Relaxed structures from a DFT study of Co at the Σ13 (510)[001] symmetric tilt grain boundary in fcc Cu

They can include metastable forms and reference structures, such as a clean host or a free molecule. Learned potentials proposed many of the starting structures, and made any amorphous part.

A slab (CoCu203, net moment 1.9 μB), relaxed in r2SCAN with the first 36 atoms held:
204
Lattice="10.727 0 0 0 9.1162 0 0 0 36.42" pbc="T T F"
Cu 0.897 6.409 17.013
Cu 4.473 6.409 17.013
Cu 8.048 6.409 17.013
Cu 2.685 8.138 17.146
Cu 6.261 8.138 17.146
Cu 9.836 8.138 17.146
Cu 0.897 0.931 17.391
Cu 4.473 0.931 17.391
Cu 8.048 0.931 17.391
Cu 2.685 2.721 17.74
Cu 6.261 2.721 17.74
Cu 9.836 2.721 17.74
Cu 2.685 0.624 18.911
Cu 6.261 0.624 18.911
Cu 9.836 0.624 18.911
Cu 0.897 4.307 18.859
Cu 4.473 4.307 18.859
Cu 8.048 4.307 18.859
Cu 2.685 6.146 18.915
Cu 6.261 6.146 18.915
Cu 9.836 6.146 18.915
Cu 0.897 7.982 18.912
Cu 4.473 7.982 18.912
Cu 8.048 7.982 18.912
Cu 2.685 2.747 20.052
Cu 6.261 2.747 20.052
Cu 9.836 2.747 20.052
Cu 0.897 0.942 20.418
Cu 4.473 0.942 20.418
Cu 8.048 0.942 20.418
Cu 2.685 8.139 20.676
Cu 6.261 8.139 20.676
Cu 9.836 8.139 20.676
Cu 0.897 6.412 20.809
Cu 4.473 6.412 20.809
Cu 8.048 6.412 20.809
Cu 0.902 8.672 6.486
Cu 4.48 8.665 6.488
Cu 8.054 8.665 6.489
Cu 2.694 1.25 6.797
Cu 6.267 1.252 6.797
Cu 9.839 1.251 6.797
Cu 0.903 2.987 7.107
Cu 4.483 2.985 7.111
Cu 8.051 2.986 7.111
Cu 2.691 4.728 7.426
Cu 6.267 4.728 7.429
Cu 9.844 4.728 7.425
Cu 0.903 6.476 7.712
Cu 4.481 6.476 7.715
Cu 8.053 6.476 7.715
Cu 2.69 8.205 8.066
Cu 6.267 8.202 8.066
Cu 9.842 8.205 8.067
Cu 0.903 0.901 8.485
Cu 4.481 0.896 8.487
Cu 8.052 0.897 8.487
Cu 2.696 2.657 8.822
Cu 6.267 2.66 8.824
Cu 9.838 2.658 8.823
Co 0.904 4.412 9.133
Cu 4.479 4.413 9.138
Cu 8.056 4.413 9.137
Cu 6.267 6.149 9.476
Cu 2.695 6.152 9.476
Cu 9.839 6.152 9.477
Cu 0.904 7.894 9.84
Cu 4.481 7.897 9.842
Cu 8.053 7.897 9.843
Cu 2.692 0.536 10.217
Cu 6.267 0.539 10.218
Cu 9.843 0.536 10.217
Cu 0.904 2.302 10.572
Cu 4.48 2.302 10.578
Cu 8.053 2.302 10.578
Cu 2.693 4.048 10.912
Cu 6.268 4.047 10.915
Cu 9.841 4.048 10.911
Cu 0.903 5.787 11.241
Cu 4.481 5.785 11.243
Cu 8.052 5.785 11.243
Cu 2.692 7.535 11.585
Cu 6.266 7.534 11.585
Cu 9.841 7.535 11.585
Cu 0.903 0.184 11.956
Cu 4.478 0.185 11.959
Cu 8.053 0.185 11.959
Cu 2.689 1.948 12.335
Cu 6.265 1.947 12.337
Cu 9.841 1.947 12.334
Cu 0.901 3.702 12.68
Cu 4.477 3.702 12.685
Cu 8.052 3.702 12.685
Cu 2.688 5.442 13.009
Cu 6.264 5.443 13.01
Cu 9.84 5.442 13.008
Cu 0.9 7.179 13.335
Cu 4.476 7.177 13.335
Cu 8.052 7.178 13.335
Cu 2.688 8.923 13.688
Cu 6.263 8.922 13.689
Cu 9.839 8.923 13.688
Cu 0.9 1.591 14.066
Cu 4.475 1.591 14.067
Cu 8.052 1.591 14.067
Cu 2.687 3.384 14.448
Cu 6.263 3.384 14.449
Cu 9.839 3.384 14.448
Cu 0.899 5.126 14.8
Cu 4.474 5.127 14.801
Cu 8.051 5.127 14.801
Cu 2.686 6.802 15.112
Cu 6.262 6.802 15.113
Cu 9.838 6.802 15.112
Cu 0.898 8.531 15.427
Cu 4.474 8.531 15.427
Cu 8.05 8.531 15.426
Cu 2.686 1.219 15.746
Cu 6.262 1.22 15.745
Cu 9.837 1.219 15.746
Cu 0.898 3.086 16.151
Cu 4.473 3.086 16.152
Cu 8.05 3.086 16.151
Cu 2.684 4.819 16.668
Cu 6.26 4.819 16.667
Cu 9.836 4.819 16.668
Cu 2.685 4.825 21.164
Cu 6.26 4.825 21.164
Cu 9.835 4.825 21.164
Cu 0.898 3.093 21.658
Cu 4.473 3.093 21.658
Cu 8.049 3.093 21.658
Cu 2.685 1.238 22.054
Cu 6.261 1.238 22.055
Cu 9.836 1.238 22.054
Cu 0.898 8.541 22.383
Cu 4.474 8.541 22.383
Cu 8.049 8.541 22.383
Cu 2.685 6.807 22.714
Cu 6.261 6.807 22.714
Cu 9.836 6.807 22.714
Cu 0.897 5.13 23.021
Cu 4.473 5.13 23.021
Cu 8.048 5.13 23.021
Cu 2.686 3.392 23.365
Cu 6.261 3.393 23.365
Cu 9.837 3.392 23.365
Cu 0.898 1.601 23.741
Cu 4.474 1.601 23.741
Cu 8.05 1.601 23.741
Cu 2.687 8.938 24.112
Cu 6.263 8.938 24.112
Cu 9.838 8.938 24.112
Cu 0.899 7.186 24.48
Cu 4.475 7.186 24.48
Cu 8.051 7.186 24.48
Cu 2.688 5.441 24.822
Cu 6.263 5.442 24.822
Cu 9.839 5.442 24.822
Cu 0.9 3.707 25.139
Cu 4.476 3.707 25.139
Cu 8.052 3.707 25.139
Cu 2.688 1.966 25.476
Cu 6.264 1.966 25.477
Cu 9.84 1.966 25.476
Cu 0.9 0.204 25.846
Cu 4.476 0.204 25.846
Cu 8.052 0.204 25.846
Cu 2.689 7.545 26.219
Cu 6.264 7.545 26.219
Cu 9.84 7.545 26.219
Cu 0.9 5.792 26.582
Cu 4.476 5.792 26.582
Cu 8.052 5.792 26.582
Cu 2.688 4.057 26.928
Cu 6.264 4.057 26.928
Cu 9.84 4.057 26.928
Cu 0.901 2.326 27.253
Cu 4.476 2.326 27.253
Cu 8.052 2.326 27.253
Cu 2.688 0.57 27.579
Cu 6.263 0.57 27.579
Cu 9.839 0.57 27.579
Cu 0.9 7.915 27.934
Cu 4.476 7.915 27.934
Cu 8.051 7.915 27.934
Cu 2.687 6.1 28.363
Cu 6.262 6.1 28.363
Cu 9.838 6.1 28.363
Cu 0.899 4.377 28.7
Cu 4.475 4.377 28.699
Cu 8.051 4.377 28.699
Cu 2.688 2.634 28.969
Cu 6.264 2.634 28.969
Cu 9.839 2.634 28.969
Cu 0.9 0.898 29.286
Cu 4.476 0.898 29.286
Cu 8.051 0.898 29.286
Cu 2.688 8.278 29.613
Cu 6.263 8.278 29.612
Cu 9.839 8.278 29.613
Cu 0.899 6.572 29.937
Cu 4.475 6.572 29.936
Cu 8.051 6.572 29.936

A slab (CoCu203, net moment 1.9 μB), relaxed in r2SCAN with the first 36 atoms held:
204
Lattice="10.727 0 0 0 9.1162 0 0 0 36.42" pbc="T T F"
Cu 0.897 6.409 17.013
Cu 4.473 6.409 17.013
Cu 8.048 6.409 17.013
Cu 2.685 8.138 17.146
Cu 6.261 8.138 17.146
Cu 9.836 8.138 17.146
Cu 0.897 0.931 17.391
Cu 4.473 0.931 17.391
Cu 8.048 0.931 17.391
Cu 2.685 2.721 17.74
Cu 6.261 2.721 17.74
Cu 9.836 2.721 17.74
Cu 2.685 0.624 18.911
Cu 6.261 0.624 18.911
Cu 9.836 0.624 18.911
Cu 0.897 4.307 18.859
Cu 4.473 4.307 18.859
Cu 8.048 4.307 18.859
Cu 2.685 6.146 18.915
Cu 6.261 6.146 18.915
Cu 9.836 6.146 18.915
Cu 0.897 7.982 18.912
Cu 4.473 7.982 18.912
Cu 8.048 7.982 18.912
Cu 2.685 2.747 20.052
Cu 6.261 2.747 20.052
Cu 9.836 2.747 20.052
Cu 0.897 0.942 20.418
Cu 4.473 0.942 20.418
Cu 8.048 0.942 20.418
Cu 2.685 8.139 20.676
Cu 6.261 8.139 20.676
Cu 9.836 8.139 20.676
Cu 0.897 6.412 20.809
Cu 4.473 6.412 20.809
Cu 8.048 6.412 20.809
Cu 0.9 8.67 6.483
Cu 4.482 8.668 6.485
Cu 8.056 8.665 6.487
Cu 2.691 1.256 6.795
Cu 6.269 1.251 6.797
Cu 9.841 1.251 6.797
Cu 0.9 2.982 7.111
Cu 4.483 2.982 7.11
Cu 8.056 2.985 7.112
Cu 2.691 4.724 7.426
Cu 6.271 4.725 7.428
Cu 9.839 4.726 7.429
Cu 0.905 6.477 7.711
Cu 4.479 6.478 7.712
Cu 8.054 6.476 7.714
Cu 2.69 8.205 8.057
Cu 6.268 8.204 8.064
Cu 9.842 8.203 8.064
Cu 0.903 0.899 8.486
Cu 4.48 0.899 8.486
Cu 8.056 0.896 8.487
Cu 2.691 2.662 8.822
Cu 6.27 2.659 8.823
Cu 9.841 2.659 8.824
Cu 0.901 4.41 9.138
Cu 4.484 4.409 9.136
Cu 8.056 4.413 9.14
Cu 6.266 6.149 9.474
Cu 9.845 6.149 9.473
Co 2.694 6.153 9.469
Cu 0.902 7.897 9.843
Cu 4.482 7.898 9.841
Cu 8.056 7.895 9.841
Cu 2.692 0.535 10.213
Cu 6.269 0.539 10.216
Cu 9.842 0.539 10.217
Cu 0.904 2.301 10.576
Cu 4.48 2.3 10.576
Cu 8.055 2.304 10.577
Cu 2.694 4.046 10.912
Cu 6.268 4.047 10.916
Cu 9.842 4.046 10.916
Cu 0.903 5.784 11.239
Cu 4.48 5.784 11.24
Cu 8.055 5.785 11.241
Cu 2.691 7.537 11.583
Cu 6.268 7.535 11.584
Cu 9.841 7.535 11.584
Cu 0.902 0.186 11.959
Cu 4.479 0.185 11.959
Cu 8.053 0.184 11.958
Cu 2.69 1.946 12.333
Cu 6.265 1.947 12.335
Cu 9.841 1.948 12.335
Cu 0.901 3.701 12.685
Cu 4.478 3.701 12.687
Cu 8.052 3.701 12.687
Cu 2.688 5.443 13.004
Cu 6.265 5.443 13.008
Cu 9.839 5.443 13.008
Cu 0.901 7.178 13.334
Cu 4.476 7.178 13.335
Cu 8.052 7.178 13.334
Cu 2.688 8.923 13.689
Cu 6.263 8.922 13.688
Cu 9.839 8.922 13.688
Cu 0.9 1.592 14.067
Cu 4.476 1.591 14.067
Cu 8.051 1.591 14.067
Cu 2.688 3.385 14.448
Cu 6.263 3.385 14.449
Cu 9.839 3.385 14.449
Cu 0.9 5.127 14.8
Cu 4.474 5.127 14.8
Cu 8.051 5.127 14.801
Cu 2.687 6.802 15.111
Cu 6.262 6.802 15.112
Cu 9.838 6.802 15.112
Cu 0.899 8.53 15.427
Cu 4.474 8.53 15.427
Cu 8.05 8.531 15.427
Cu 2.686 1.221 15.746
Cu 6.262 1.22 15.745
Cu 9.838 1.22 15.745
Cu 0.898 3.086 16.152
Cu 4.474 3.086 16.152
Cu 8.05 3.086 16.152
Cu 2.685 4.819 16.666
Cu 6.26 4.819 16.667
Cu 9.836 4.819 16.667
Cu 2.684 4.826 21.163
Cu 6.26 4.825 21.164
Cu 9.836 4.826 21.164
Cu 0.898 3.093 21.658
Cu 4.474 3.093 21.657
Cu 8.049 3.093 21.658
Cu 2.685 1.238 22.054
Cu 6.261 1.238 22.055
Cu 9.836 1.238 22.054
Cu 0.898 8.541 22.383
Cu 4.473 8.541 22.383
Cu 8.049 8.541 22.383
Cu 2.685 6.807 22.714
Cu 6.26 6.807 22.714
Cu 9.836 6.807 22.714
Cu 0.897 5.13 23.021
Cu 4.473 5.13 23.021
Cu 8.048 5.13 23.021
Cu 2.686 3.392 23.364
Cu 6.261 3.392 23.365
Cu 9.837 3.392 23.365
Cu 0.898 1.601 23.741
Cu 4.474 1.601 23.741
Cu 8.05 1.601 23.741
Cu 2.687 8.938 24.112
Cu 6.263 8.938 24.112
Cu 9.838 8.938 24.112
Cu 0.9 7.186 24.48
Cu 4.475 7.186 24.48
Cu 8.051 7.186 24.48
Cu 2.688 5.441 24.822
Cu 6.263 5.441 24.822
Cu 9.839 5.441 24.822
Cu 0.9 3.707 25.139
Cu 4.476 3.707 25.139
Cu 8.052 3.707 25.139
Cu 2.688 1.966 25.476
Cu 6.264 1.966 25.476
Cu 9.84 1.966 25.476
Cu 0.9 0.204 25.845
Cu 4.476 0.204 25.845
Cu 8.052 0.204 25.845
Cu 2.689 7.545 26.219
Cu 6.264 7.545 26.219
Cu 9.84 7.545 26.219
Cu 0.901 5.792 26.582
Cu 4.476 5.792 26.582
Cu 8.052 5.792 26.582
Cu 2.688 4.057 26.928
Cu 6.264 4.057 26.928
Cu 9.839 4.057 26.928
Cu 0.901 2.326 27.253
Cu 4.476 2.326 27.253
Cu 8.052 2.326 27.253
Cu 2.688 0.57 27.579
Cu 6.263 0.57 27.579
Cu 9.839 0.57 27.579
Cu 0.9 7.915 27.934
Cu 4.476 7.915 27.934
Cu 8.051 7.915 27.934
Cu 2.687 6.1 28.362
Cu 6.262 6.1 28.362
Cu 9.838 6.1 28.362
Cu 0.899 4.377 28.699
Cu 4.475 4.377 28.699
Cu 8.051 4.377 28.699
Cu 2.688 2.634 28.968
Cu 6.264 2.634 28.968
Cu 9.839 2.634 28.968
Cu 0.9 0.898 29.286
Cu 4.476 0.898 29.286
Cu 8.051 0.898 29.286
Cu 2.688 8.278 29.612
Cu 6.263 8.278 29.612
Cu 9.839 8.278 29.612
Cu 0.899 6.572 29.936
Cu 4.475 6.572 29.936
Cu 8.051 6.572 29.936

A slab (CoCu203, net moment 2 μB), relaxed in r2SCAN with the first 36 atoms held:
204
Lattice="10.727 0 0 0 9.1162 0 0 0 36.42" pbc="T T F"
Cu 0.897 6.409 17.013
Cu 4.473 6.409 17.013
Cu 8.048 6.409 17.013
Cu 2.685 8.138 17.146
Cu 6.261 8.138 17.146
Cu 9.836 8.138 17.146
Cu 0.897 0.931 17.391
Cu 4.473 0.931 17.391
Cu 8.048 0.931 17.391
Cu 2.685 2.721 17.74
Cu 6.261 2.721 17.74
Cu 9.836 2.721 17.74
Cu 2.685 0.624 18.911
Cu 6.261 0.624 18.911
Cu 9.836 0.624 18.911
Cu 0.897 4.307 18.859
Cu 4.473 4.307 18.859
Cu 8.048 4.307 18.859
Cu 2.685 6.146 18.915
Cu 6.261 6.146 18.915
Cu 9.836 6.146 18.915
Cu 0.897 7.982 18.912
Cu 4.473 7.982 18.912
Cu 8.048 7.982 18.912
Cu 2.685 2.747 20.052
Cu 6.261 2.747 20.052
Cu 9.836 2.747 20.052
Cu 0.897 0.942 20.418
Cu 4.473 0.942 20.418
Cu 8.048 0.942 20.418
Cu 2.685 8.139 20.676
Cu 6.261 8.139 20.676
Cu 9.836 8.139 20.676
Cu 0.897 6.412 20.809
Cu 4.473 6.412 20.809
Cu 8.048 6.412 20.809
Cu 0.901 8.667 6.486
Cu 4.481 8.667 6.486
Cu 8.055 8.662 6.486
Cu 9.839 1.25 6.798
Cu 2.692 1.259 6.797
Cu 6.27 1.25 6.797
Cu 0.9 2.982 7.107
Cu 4.483 2.982 7.107
Cu 8.055 2.989 7.112
Co 2.691 4.729 7.403
Cu 6.26 4.727 7.428
Cu 9.85 4.726 7.428
Cu 0.898 6.479 7.711
Cu 4.484 6.479 7.711
Cu 8.055 6.474 7.714
Cu 2.691 8.198 8.06
Cu 6.269 8.206 8.068
Cu 9.839 8.206 8.068
Cu 0.904 0.897 8.486
Cu 4.479 0.897 8.486
Cu 8.055 0.9 8.487
Cu 2.692 2.66 8.827
Cu 6.268 2.661 8.823
Cu 9.842 2.661 8.823
Cu 0.906 4.411 9.142
Cu 4.478 4.412 9.142
Cu 8.055 4.414 9.136
Cu 2.692 6.149 9.477
Cu 6.268 6.149 9.475
Cu 9.842 6.149 9.475
Cu 0.905 7.896 9.841
Cu 4.479 7.896 9.841
Cu 8.055 7.895 9.842
Cu 2.692 0.536 10.216
Cu 6.268 0.538 10.216
Cu 9.843 0.539 10.216
Cu 0.902 2.301 10.578
Cu 4.481 2.301 10.578
Cu 8.055 2.304 10.577
Cu 2.692 4.048 10.913
Cu 6.269 4.047 10.916
Cu 9.842 4.047 10.916
Cu 0.902 5.784 11.244
Cu 4.481 5.785 11.243
Cu 8.055 5.784 11.241
Cu 2.691 7.534 11.585
Cu 6.266 7.534 11.583
Cu 9.842 7.534 11.583
Cu 0.903 0.185 11.958
Cu 4.478 0.184 11.958
Cu 8.053 0.185 11.958
Cu 2.69 1.947 12.334
Cu 6.266 1.948 12.336
Cu 9.841 1.947 12.335
Cu 0.902 3.702 12.685
Cu 4.476 3.702 12.685
Cu 8.053 3.701 12.687
Cu 2.689 5.442 13.008
Cu 6.265 5.443 13.009
Cu 9.84 5.443 13.009
Cu 0.901 7.178 13.334
Cu 4.476 7.178 13.334
Cu 8.052 7.178 13.334
Cu 2.688 8.923 13.689
Cu 6.263 8.922 13.688
Cu 9.839 8.922 13.688
Cu 0.9 1.591 14.067
Cu 4.476 1.591 14.067
Cu 8.051 1.591 14.067
Cu 2.688 3.384 14.448
Cu 6.263 3.384 14.449
Cu 9.84 3.384 14.449
Cu 0.899 5.127 14.801
Cu 4.475 5.127 14.801
Cu 8.051 5.127 14.801
Cu 2.687 6.802 15.112
Cu 6.262 6.802 15.112
Cu 9.838 6.802 15.112
Cu 0.898 8.531 15.427
Cu 4.474 8.531 15.427
Cu 8.05 8.531 15.427
Cu 2.686 1.22 15.746
Cu 6.262 1.22 15.745
Cu 9.837 1.22 15.746
Cu 0.898 3.086 16.152
Cu 4.473 3.086 16.152
Cu 8.049 3.086 16.152
Cu 2.685 4.819 16.667
Cu 6.26 4.819 16.667
Cu 9.836 4.819 16.667
Cu 2.685 4.825 21.164
Cu 6.26 4.825 21.164
Cu 9.836 4.826 21.164
Cu 0.898 3.093 21.658
Cu 4.473 3.093 21.658
Cu 8.049 3.093 21.658
Cu 2.685 1.238 22.054
Cu 6.261 1.238 22.055
Cu 9.836 1.238 22.054
Cu 0.898 8.541 22.383
Cu 4.473 8.541 22.383
Cu 8.049 8.541 22.383
Cu 2.685 6.807 22.714
Cu 6.261 6.807 22.714
Cu 9.836 6.807 22.714
Cu 0.897 5.131 23.021
Cu 4.473 5.131 23.021
Cu 8.048 5.131 23.021
Cu 2.686 3.393 23.365
Cu 6.261 3.393 23.365
Cu 9.837 3.393 23.365
Cu 0.898 1.602 23.741
Cu 4.474 1.602 23.741
Cu 8.05 1.602 23.741
Cu 2.687 8.938 24.112
Cu 6.262 8.938 24.113
Cu 9.838 8.938 24.112
Cu 0.899 7.187 24.48
Cu 4.475 7.187 24.48
Cu 8.051 7.186 24.48
Cu 2.688 5.442 24.822
Cu 6.263 5.442 24.822
Cu 9.839 5.442 24.822
Cu 0.9 3.708 25.139
Cu 4.476 3.708 25.14
Cu 8.052 3.708 25.139
Cu 2.688 1.967 25.477
Cu 6.264 1.967 25.476
Cu 9.84 1.967 25.476
Cu 0.9 0.204 25.846
Cu 4.476 0.204 25.846
Cu 8.052 0.204 25.846
Cu 2.689 7.546 26.219
Cu 6.264 7.545 26.219
Cu 9.84 7.546 26.219
Cu 0.9 5.793 26.582
Cu 4.476 5.793 26.582
Cu 8.052 5.792 26.582
Cu 2.688 4.058 26.928
Cu 6.264 4.058 26.928
Cu 9.84 4.058 26.928
Cu 0.901 2.326 27.253
Cu 4.476 2.326 27.253
Cu 8.052 2.326 27.253
Cu 2.688 0.571 27.579
Cu 6.263 0.571 27.579
Cu 9.839 0.571 27.579
Cu 0.9 7.916 27.934
Cu 4.476 7.916 27.934
Cu 8.051 7.916 27.934
Cu 2.687 6.101 28.363
Cu 6.262 6.101 28.363
Cu 9.838 6.101 28.363
Cu 0.9 4.378 28.7
Cu 4.475 4.378 28.7
Cu 8.051 4.377 28.7
Cu 2.688 2.635 28.969
Cu 6.264 2.635 28.969
Cu 9.839 2.635 28.969
Cu 0.9 0.899 29.286
Cu 4.476 0.899 29.286
Cu 8.051 0.899 29.286
Cu 2.688 8.279 29.613
Cu 6.263 8.279 29.613
Cu 9.839 8.279 29.613
Cu 0.899 6.572 29.937
Cu 4.475 6.572 29.936
Cu 8.051 6.573 29.936

A slab (CoCu203, net moment 1.9 μB), relaxed in r2SCAN with the first 36 atoms held:
204
Lattice="10.727 0 0 0 9.1162 0 0 0 36.42" pbc="T T F"
Cu 0.897 6.409 17.013
Cu 4.473 6.409 17.013
Cu 8.048 6.409 17.013
Cu 2.685 8.138 17.146
Cu 6.261 8.138 17.146
Cu 9.836 8.138 17.146
Cu 0.897 0.931 17.391
Cu 4.473 0.931 17.391
Cu 8.048 0.931 17.391
Cu 2.685 2.721 17.74
Cu 6.261 2.721 17.74
Cu 9.836 2.721 17.74
Cu 2.685 0.624 18.911
Cu 6.261 0.624 18.911
Cu 9.836 0.624 18.911
Cu 0.897 4.307 18.859
Cu 4.473 4.307 18.859
Cu 8.048 4.307 18.859
Cu 2.685 6.146 18.915
Cu 6.261 6.146 18.915
Cu 9.836 6.146 18.915
Cu 0.897 7.982 18.912
Cu 4.473 7.982 18.912
Cu 8.048 7.982 18.912
Cu 2.685 2.747 20.052
Cu 6.261 2.747 20.052
Cu 9.836 2.747 20.052
Cu 0.897 0.942 20.418
Cu 4.473 0.942 20.418
Cu 8.048 0.942 20.418
Cu 2.685 8.139 20.676
Cu 6.261 8.139 20.676
Cu 9.836 8.139 20.676
Cu 0.897 6.412 20.809
Cu 4.473 6.412 20.809
Cu 8.048 6.412 20.809
Cu 0.903 8.666 6.488
Cu 4.479 8.666 6.488
Cu 8.054 8.667 6.488
Cu 2.691 1.253 6.798
Cu 6.267 1.253 6.798
Cu 9.842 1.253 6.798
Cu 0.903 2.986 7.113
Cu 4.479 2.986 7.113
Cu 8.055 2.986 7.113
Cu 2.691 4.727 7.43
Cu 6.267 4.727 7.43
Cu 9.842 4.727 7.43
Cu 0.903 6.476 7.715
Cu 4.479 6.476 7.716
Cu 8.054 6.476 7.715
Cu 2.691 8.203 8.066
Cu 6.266 8.203 8.066
Cu 9.842 8.203 8.066
Cu 0.903 0.898 8.487
Cu 4.479 0.898 8.487
Cu 8.055 0.898 8.487
Cu 2.691 2.661 8.823
Cu 6.267 2.661 8.823
Cu 9.842 2.661 8.823
Cu 0.904 4.413 9.139
Cu 4.479 4.413 9.139
Cu 8.055 4.413 9.139
Cu 2.692 6.15 9.475
Cu 6.267 6.15 9.475
Cu 9.843 6.15 9.475
Cu 0.904 7.896 9.841
Cu 4.479 7.896 9.842
Cu 8.055 7.896 9.842
Cu 2.692 0.538 10.216
Cu 6.267 0.538 10.216
Cu 9.843 0.538 10.216
Cu 0.903 2.303 10.576
Cu 4.479 2.303 10.576
Cu 8.055 2.303 10.576
Cu 2.692 4.048 10.915
Cu 6.268 4.048 10.915
Cu 9.843 4.048 10.915
Cu 0.903 5.785 11.242
Cu 4.479 5.785 11.242
Cu 8.055 5.785 11.242
Cu 2.691 7.535 11.584
Cu 6.266 7.535 11.584
Cu 9.842 7.535 11.584
Cu 0.902 0.185 11.957
Cu 4.478 0.185 11.958
Cu 8.053 0.185 11.958
Cu 2.689 1.948 12.335
Cu 6.265 1.947 12.334
Cu 9.841 1.947 12.335
Cu 0.901 3.702 12.685
Cu 4.477 3.702 12.685
Cu 8.053 3.702 12.685
Cu 2.689 5.443 13.008
Cu 6.264 5.443 13.008
Cu 9.84 5.443 13.008
Cu 0.901 7.178 13.334
Cu 4.476 7.178 13.334
Cu 8.052 7.178 13.334
Cu 2.688 8.923 13.688
Cu 6.263 8.922 13.688
Cu 9.839 8.922 13.688
Cu 0.9 1.591 14.066
Cu 4.476 1.591 14.066
Cu 8.051 1.591 14.066
Cu 2.688 3.384 14.448
Cu 6.263 3.384 14.448
Cu 9.839 3.384 14.448
Cu 0.899 5.127 14.801
Cu 4.475 5.127 14.8
Cu 8.051 5.127 14.8
Cu 2.687 6.802 15.112
Cu 6.262 6.802 15.112
Cu 9.838 6.802 15.112
Cu 0.898 8.531 15.427
Cu 4.474 8.531 15.427
Cu 8.05 8.531 15.427
Cu 2.686 1.22 15.746
Cu 6.262 1.22 15.745
Cu 9.837 1.22 15.746
Cu 0.898 3.086 16.152
Cu 4.474 3.086 16.152
Cu 8.049 3.086 16.152
Cu 2.685 4.819 16.667
Cu 6.26 4.819 16.667
Cu 9.836 4.819 16.667
Cu 2.684 4.825 21.164
Cu 6.26 4.825 21.164
Cu 9.836 4.825 21.164
Cu 0.898 3.093 21.658
Cu 4.474 3.093 21.658
Cu 8.049 3.093 21.659
Cu 2.685 1.238 22.055
Cu 6.261 1.238 22.055
Cu 9.836 1.238 22.055
Cu 0.898 8.541 22.383
Cu 4.473 8.541 22.383
Cu 8.049 8.542 22.383
Cu 2.685 6.806 22.714
Cu 6.26 6.807 22.713
Cu 9.836 6.807 22.714
Cu 0.898 5.131 23.022
Cu 4.472 5.131 23.022
Cu 8.049 5.131 23.021
Cu 2.686 3.393 23.365
Cu 6.261 3.393 23.365
Cu 9.838 3.392 23.365
Cu 0.899 1.602 23.741
Cu 4.474 1.602 23.741
Cu 8.049 1.601 23.742
Cu 2.687 8.937 24.113
Cu 6.262 8.938 24.113
Cu 9.839 8.938 24.113
Cu 0.9 7.186 24.48
Cu 4.474 7.186 24.48
Cu 8.051 7.187 24.479
Cu 2.687 5.442 24.826
Cu 6.264 5.442 24.821
Cu 9.839 5.442 24.821
Cu 0.9 3.707 25.139
Cu 4.476 3.708 25.139
Cu 8.051 3.708 25.139
Cu 2.689 1.965 25.476
Cu 6.264 1.967 25.477
Cu 9.84 1.967 25.477
Cu 0.901 0.205 25.846
Cu 4.475 0.205 25.846
Cu 8.051 0.204 25.846
Cu 2.689 7.546 26.224
Cu 6.265 7.547 26.219
Cu 9.839 7.546 26.219
Cu 0.898 5.793 26.585
Cu 4.479 5.793 26.584
Cu 8.052 5.793 26.58
Cu 2.689 4.054 26.928
Cu 6.264 4.057 26.928
Cu 9.838 4.057 26.928
Cu 0.9 2.326 27.255
Cu 4.476 2.325 27.255
Cu 8.052 2.327 27.253
Cu 2.688 0.571 27.584
Cu 6.264 0.572 27.58
Cu 9.838 0.572 27.58
Cu 0.896 7.919 27.939
Cu 4.479 7.919 27.939
Cu 8.051 7.916 27.936
Co 2.687 6.102 28.367
Cu 6.263 6.103 28.363
Cu 9.837 6.103 28.362
Cu 0.896 4.376 28.703
Cu 4.479 4.376 28.704
Cu 8.051 4.379 28.699
Cu 2.688 2.641 28.973
Cu 6.267 2.633 28.97
Cu 9.835 2.633 28.97
Cu 0.898 0.903 29.289
Cu 4.477 0.904 29.29
Cu 8.052 0.898 29.289
Cu 2.687 8.281 29.62
Cu 6.266 8.282 29.616
Cu 9.837 8.282 29.615
Cu 0.895 6.567 29.946
Cu 4.479 6.568 29.946
Cu 8.051 6.573 29.938
